Relaxed structures from a DFT study of interstitial H next to interstitial O in Si (Fd-3m)

They can include metastable forms, forms that only their symmetry keeps from distorting, and reference structures, such as a clean host or a free molecule. Many lattices were held, and may come from another functional. Learned potentials proposed many of the starting structures, and made any amorphous part.

A supercell with the defect (1 H, 1 O and 64 Si atoms, charge +1), relaxed in r2SCAN:
66
Lattice="10.8884 0 0 0 0 10.8885 0 -10.8885 0" pbc="T T T"
Si 0.665 -10.199 0.684
Si 3.384 -7.465 0.676
Si 8.846 -7.489 0.677
Si 0.683 -4.76 0.682
Si 6.12 -4.762 0.68
Si 8.841 -2.034 0.68
Si 6.212 -10.145 0.805
Si 3.324 -2.13 0.831
Si 7.487 -6.127 2.028
Si 10.212 -3.395 2.03
Si 4.733 -8.83 2.059
Si 10.203 -8.842 2.052
Si 2.034 -6.119 2.054
Si 4.782 -3.446 2.103
Si 2.013 -0.657 2.083
Si 7.529 -0.697 2.101
Si 3.402 -10.21 3.428
Si 8.868 -10.205 3.438
Si 0.681 -7.491 3.413
Si 6.12 -7.489 3.385
Si 3.387 -4.783 3.439
Si 8.862 -4.777 3.382
Si 6.137 -2.055 3.43
Si 0.67 -2.037 3.403
Si 4.762 -6.168 4.745
Si 7.518 -3.424 4.75
Si 2.043 -8.848 4.779
Si 7.475 -8.841 4.759
Si 10.213 -6.124 4.762
Si 2.038 -3.382 4.768
Si 4.773 -0.685 4.77
Si 10.248 -0.674 4.759
Si 0.695 -10.215 6.145
Si 6.146 -10.234 6.124
Si 3.401 -7.497 6.142
Si 8.846 -7.493 6.113
Si 0.69 -4.764 6.12
Si 6.16 -4.846 6.054
Si 3.429 -2.053 6.131
Si 8.922 -2.069 6.068
Si 4.792 -3.518 7.372
Si 7.601 -0.699 7.386
Si 4.815 -8.837 7.49
Si 10.198 -8.845 7.476
Si 2.046 -6.109 7.485
Si 7.502 -6.137 7.482
Si 10.229 -3.408 7.486
Si 2.043 -0.717 7.503
Si 6.263 -2.183 8.574
Si 3.144 -9.929 8.714
Si 8.854 -10.224 8.836
Si 0.574 -7.381 8.812
Si 3.424 -4.762 8.838
Si 8.815 -4.728 8.84
Si 6.134 -7.472 8.867
Si 0.673 -2.046 8.876
O 5.133 -1.122 9.161
H 3.63 -10.461 10.165
Si 7.498 -8.853 10.192
Si 1.876 -8.683 10.216
Si 4.761 -6.118 10.212
Si 10.154 -6.064 10.215
Si 2.055 -3.408 10.204
Si 7.46 -3.375 10.202
Si 10.204 -0.674 10.215
Si 4.699 -0.636 10.635

A supercell with the defect (1 H, 1 O and 64 Si atoms, charge +1), relaxed in HSE06:
66
Lattice="10.8884 0 0 0 0 10.8885 0 -10.8885 0" pbc="T T T"
Si 0.664 -10.2 0.683
Si 3.383 -7.466 0.676
Si 8.845 -7.49 0.678
Si 0.681 -4.76 0.682
Si 6.12 -4.763 0.68
Si 8.84 -2.035 0.68
Si 6.211 -10.139 0.81
Si 3.325 -2.129 0.828
Si 7.486 -6.127 2.028
Si 10.211 -3.395 2.031
Si 4.731 -8.826 2.063
Si 10.204 -8.842 2.051
Si 2.034 -6.119 2.053
Si 4.781 -3.446 2.102
Si 2.014 -0.657 2.08
Si 7.527 -0.697 2.1
Si 3.401 -10.211 3.428
Si 8.867 -10.205 3.437
Si 0.681 -7.492 3.413
Si 6.119 -7.487 3.388
Si 3.387 -4.784 3.438
Si 8.86 -4.777 3.382
Si 6.135 -2.055 3.429
Si 0.671 -2.038 3.402
Si 4.761 -6.166 4.748
Si 7.516 -3.424 4.75
Si 2.042 -8.849 4.779
Si 7.475 -8.841 4.758
Si 10.213 -6.124 4.761
Si 2.038 -3.383 4.766
Si 4.773 -0.685 4.768
Si 10.249 -0.674 4.757
Si 0.694 -10.215 6.145
Si 6.147 -10.234 6.122
Si 3.401 -7.498 6.143
Si 8.846 -7.494 6.113
Si 0.69 -4.765 6.118
Si 6.158 -4.844 6.058
Si 3.429 -2.054 6.13
Si 8.923 -2.07 6.066
Si 4.791 -3.515 7.377
Si 7.603 -0.7 7.383
Si 4.818 -8.836 7.488
Si 10.198 -8.845 7.477
Si 2.046 -6.111 7.484
Si 7.501 -6.138 7.482
Si 10.229 -3.41 7.484
Si 2.04 -0.72 7.5
Si 6.266 -2.181 8.574
Si 3.147 -9.933 8.712
Si 8.854 -10.225 8.836
Si 0.573 -7.383 8.813
Si 3.422 -4.764 8.839
Si 8.816 -4.73 8.84
Si 6.134 -7.472 8.868
Si 0.672 -2.049 8.875
O 5.154 -1.108 9.167
H 3.625 -10.456 10.172
Si 7.498 -8.853 10.193
Si 1.878 -8.685 10.215
Si 4.761 -6.119 10.211
Si 10.154 -6.065 10.216
Si 2.054 -3.41 10.204
Si 7.463 -3.378 10.202
Si 10.204 -0.675 10.213
Si 4.701 -0.631 10.634

A supercell with the defect (1 H, 1 O and 64 Si atoms, charge +1), relaxed in PBEsol:
66
Lattice="10.8884 0 0 0 0 10.8885 0 -10.8885 0" pbc="T T T"
Si 0.674 -10.202 0.681
Si 3.381 -7.47 0.67
Si 8.852 -7.494 0.677
Si 0.687 -4.765 0.683
Si 6.124 -4.768 0.682
Si 8.841 -2.033 0.683
Si 6.229 -10.153 0.799
Si 3.332 -2.145 0.833
Si 4.73 -8.843 2.044
Si 7.493 -6.132 2.026
Si 10.214 -3.398 2.027
Si 10.21 -8.848 2.052
Si 2.038 -6.125 2.055
Si 4.788 -3.457 2.111
Si 2.022 -0.66 2.079
Si 7.537 -0.701 2.11
Si 3.406 -10.214 3.427
Si 8.872 -10.201 3.445
Si 0.683 -7.495 3.415
Si 6.114 -7.493 3.371
Si 3.381 -4.785 3.445
Si 8.864 -4.778 3.381
Si 6.137 -2.057 3.432
Si 0.668 -2.034 3.398
Si 4.76 -6.176 4.743
Si 7.521 -3.423 4.749
Si 2.046 -8.852 4.779
Si 7.47 -8.835 4.754
Si 10.216 -6.125 4.761
Si 2.033 -3.377 4.767
Si 4.775 -0.687 4.771
Si 10.255 -0.67 4.764
Si 6.166 -4.852 6.048
Si 6.154 -10.235 6.121
Si 3.404 -7.507 6.148
Si 8.846 -7.492 6.11
Si 0.693 -4.766 6.12
Si 3.43 -2.055 6.132
Si 8.929 -2.074 6.068
Si 0.708 -10.22 6.153
Si 4.791 -3.525 7.366
Si 7.61 -0.697 7.384
Si 4.825 -8.843 7.491
Si 10.199 -8.846 7.469
Si 2.052 -6.112 7.484
Si 7.505 -6.135 7.484
Si 10.231 -3.414 7.49
Si 2.051 -0.725 7.514
Si 6.246 -2.166 8.566
Si 3.152 -9.931 8.72
Si 8.858 -10.221 8.835
Si 0.559 -7.368 8.803
Si 3.424 -4.762 8.839
Si 8.798 -4.711 8.847
Si 6.135 -7.467 8.866
Si 0.669 -2.048 8.88
O 5.088 -1.084 9.112
H 3.593 -10.431 10.23
Si 7.503 -8.849 10.188
Si 1.864 -8.673 10.208
Si 4.761 -6.119 10.213
Si 10.143 -6.052 10.216
Si 2.055 -3.411 10.204
Si 7.436 -3.353 10.208
Si 10.203 -0.673 10.217
Si 4.697 -0.636 10.632

A supercell with the defect (1 H, 1 O and 64 Si atoms, charge +1), relaxed in RPBE:
66
Lattice="10.8884 0 0 0 0 10.8885 0 -10.8885 0" pbc="T T T"
Si 0.667 -10.2 0.683
Si 3.382 -7.467 0.674
Si 8.849 -7.492 0.677
Si 0.685 -4.762 0.682
Si 6.121 -4.765 0.681
Si 8.841 -2.034 0.681
Si 6.224 -10.145 0.805
Si 3.327 -2.14 0.834
Si 7.489 -6.129 2.026
Si 10.212 -3.396 2.029
Si 4.731 -8.834 2.052
Si 10.205 -8.844 2.052
Si 2.035 -6.122 2.054
Si 4.786 -3.452 2.109
Si 2.017 -0.658 2.081
Si 7.533 -0.699 2.106
Si 3.405 -10.212 3.427
Si 8.87 -10.203 3.441
Si 0.682 -7.493 3.413
Si 6.118 -7.491 3.378
Si 3.384 -4.786 3.442
Si 8.863 -4.778 3.381
Si 6.137 -2.056 3.431
Si 0.67 -2.037 3.4
Si 4.761 -6.173 4.744
Si 7.52 -3.424 4.75
Si 2.045 -8.85 4.779
Si 7.473 -8.838 4.756
Si 10.214 -6.124 4.762
Si 2.036 -3.381 4.768
Si 4.774 -0.686 4.77
Si 10.253 -0.672 4.76
Si 0.702 -10.217 6.149
Si 6.151 -10.235 6.122
Si 3.403 -7.502 6.145
Si 8.846 -7.493 6.111
Si 6.164 -4.85 6.05
Si 0.692 -4.766 6.12
Si 3.429 -2.055 6.131
Si 8.929 -2.074 6.067
Si 4.791 -3.524 7.369
Si 7.609 -0.698 7.382
Si 4.821 -8.84 7.49
Si 10.199 -8.846 7.473
Si 2.049 -6.111 7.484
Si 7.504 -6.137 7.483
Si 10.231 -3.412 7.489
Si 2.046 -0.722 7.507
Si 6.26 -2.179 8.568
Si 3.145 -9.926 8.715
Si 8.857 -10.223 8.834
Si 0.565 -7.374 8.807
Si 3.424 -4.763 8.838
Si 8.806 -4.72 8.844
Si 6.135 -7.47 8.867
Si 0.672 -2.048 8.879
O 5.108 -1.092 9.127
H 3.608 -10.444 10.201
Si 7.501 -8.851 10.189
Si 1.867 -8.676 10.214
Si 4.76 -6.119 10.212
Si 10.148 -6.058 10.217
Si 2.055 -3.411 10.204
Si 7.449 -3.366 10.207
Si 10.203 -0.674 10.216
Si 4.697 -0.632 10.639
